Relaxed structures: YRh2NiSi2

One point defect at a time was put into YRh2NiSi2: Rh-on-Si antisite; Y vacancy. The perfect cell has 36 atoms. Its lattice was held, and the atoms relaxed.

YRh2NiSi2 (Imma), relaxed in r2SCAN:
{"group": "Imma", "cell": {"a": 7.129, "b": 9.069, "c": 5.561}, "sites": [["Ni", "4c", 0.25, 0.25, 0.25], ["Rh", "8f", 0.217, 0, 0.5], ["Si", "8h", 0, 0.0878, 0.1977], ["Y", "4e", 0, 0.25, 0.7145]]}

YRh2NiSi2 (Imma), relaxed in PBEsol:
{"group": "Imma", "cell": {"a": 7.117, "b": 9.025, "c": 5.521}, "sites": [["Ni", "4d", 0.25, 0.25, 0.75], ["Rh", "8f", 0.2167, 0, 0.5], ["Si", "8h", 0, 0.0882, 0.8028], ["Y", "4e", 0, 0.25, 0.2846]]}

A neutral Rh-on-Si antisite in YRh2NiSi2 (Imma), 36-atom cell, relaxed in r2SCAN:
36
Lattice="-7.1289 0 0 0 -9.0686 0 3.5644 4.5343 8.3409" pbc="T T T"
Rh -5.129 -4.522 0.002
Rh -2 -4.522 0.002
Rh 0 -7.807 1.052
Si 0 -5.48 1.128
Y -3.564 -2.246 1.133
Ni -4.969 -6.765 1.501
Ni -2.159 -6.765 1.501
Y 0 -2.198 1.579
Si -3.564 -5.075 1.738
Si -3.564 0.623 1.661
Rh -5.62 -4.485 2.768
Rh -1.509 -4.485 2.768
Rh -5.501 -0.065 2.79
Rh -1.628 -0.065 2.79
Y 0 -6.852 3.86
Si -3.564 -3.696 3.891
Si -3.564 -0.89 3.924
Ni -1.726 -2.282 4.223
Ni 1.726 -2.282 4.223
Y -3.564 2.236 4.308
Si 0 -0.762 4.441
Si 0 -3.799 4.487
Rh -2.031 -4.568 5.542
Rh 2.031 -4.568 5.542
Rh -2.018 -0.023 5.57
Rh 2.018 -0.023 5.57
Si 0 -5.356 6.626
Si 0 0.773 6.642
Y -3.564 -2.298 6.753
Ni -1.787 2.246 6.906
Ni 1.787 2.246 6.906
Y 0 -2.278 7.171
Si -3.564 0.773 7.244
Si -3.564 3.764 7.268
Rh -1.523 4.473 8.312
Rh 1.523 4.473 8.312

A neutral Rh-on-Si antisite in YRh2NiSi2 (Imma), 36-atom cell, relaxed in PBEsol:
36
Lattice="-7.117 0 0 0 -9.0251 0 3.5585 4.5125 8.2817" pbc="T T T"
Rh -5.123 -4.505 0
Rh -1.994 -4.505 0
Rh 0 -7.8 1.035
Si 0 -5.471 1.118
Y -3.559 -2.239 1.137
Ni -4.972 -6.738 1.488
Ni -2.145 -6.738 1.488
Y 0 -2.194 1.558
Si -3.559 -5.058 1.721
Si -3.559 0.619 1.662
Rh -5.613 -4.467 2.747
Rh -1.504 -4.467 2.747
Rh -5.504 -0.062 2.766
Rh -1.613 -0.062 2.766
Y 0 -6.822 3.84
Si -3.559 -3.68 3.863
Si -3.559 -0.876 3.891
Ni -1.731 -2.27 4.188
Ni 1.731 -2.27 4.188
Y -3.559 2.232 4.275
Si 0 -0.766 4.41
Si 0 -3.772 4.456
Rh -2.028 -4.545 5.504
Rh 2.028 -4.545 5.504
Rh -2.012 -0.015 5.526
Rh 2.012 -0.015 5.526
Si 0 -5.342 6.576
Si 0 0.784 6.601
Y -3.559 -2.277 6.699
Ni -1.799 2.24 6.866
Ni 1.799 2.24 6.866
Y 0 -2.267 7.115
Si -3.559 0.767 7.195
Si -3.559 3.775 7.237
Rh -1.51 4.457 8.257
Rh 1.51 4.457 8.257

A neutral Y vacancy in YRh2NiSi2 (Imma), 36-atom cell, relaxed in r2SCAN:
{"group": "Imm2", "cell": {"a": 7.129, "b": 9.069, "c": 16.682}, "sites": [["Ni", "4c", 0.2315, 0, 0.2524], ["Ni", "4c", 0.2442, 0, 0.9193], ["Ni", "4c", 0.2469, 0.5, 0.0793], ["Rh", "8e", 0.2129, 0.2517, 0.8343], ["Rh", "8e", 0.2142, 0.2502, 0.4992], ["Rh", "8e", 0.2212, 0.2483, 0.1659], ["Si", "4d", 0, 0.1582, 0.5992], ["Si", "4d", 0, 0.1649, 0.936], ["Si", "4d", 0, 0.1868, 0.2673], ["Si", "4d", 0, 0.3364, 0.068], ["Si", "4d", 0, 0.3461, 0.7341], ["Si", "4d", 0, 0.3465, 0.3955], ["Y", "2a", 0, 0, 0.0975], ["Y", "2a", 0, 0, 0.4228], ["Y", "2a", 0, 0, 0.7612], ["Y", "2b", 0, 0.5, 0.5731], ["Y", "2b", 0, 0.5, 0.9074]]}

A neutral Y vacancy in YRh2NiSi2 (Imma), 36-atom cell, relaxed in PBEsol:
{"group": "Imm2", "cell": {"a": 7.117, "b": 9.025, "c": 16.563}, "sites": [["Ni", "4c", 0.2323, 0, 0.2523], ["Ni", "4c", 0.2446, 0, 0.9193], ["Ni", "4c", 0.2482, 0.5, 0.0792], ["Rh", "8e", 0.2128, 0.2519, 0.8343], ["Rh", "8e", 0.2142, 0.2502, 0.4992], ["Rh", "8e", 0.2212, 0.2484, 0.1659], ["Si", "4d", 0, 0.1586, 0.5996], ["Si", "4d", 0, 0.1645, 0.936], ["Si", "4d", 0, 0.1852, 0.2672], ["Si", "4d", 0, 0.3375, 0.0682], ["Si", "4d", 0, 0.3461, 0.7338], ["Si", "4d", 0, 0.3464, 0.3954], ["Y", "2a", 0, 0, 0.097], ["Y", "2a", 0, 0, 0.4228], ["Y", "2a", 0, 0, 0.761], ["Y", "2b", 0, 0.5, 0.5733], ["Y", "2b", 0, 0.5, 0.9077]]}
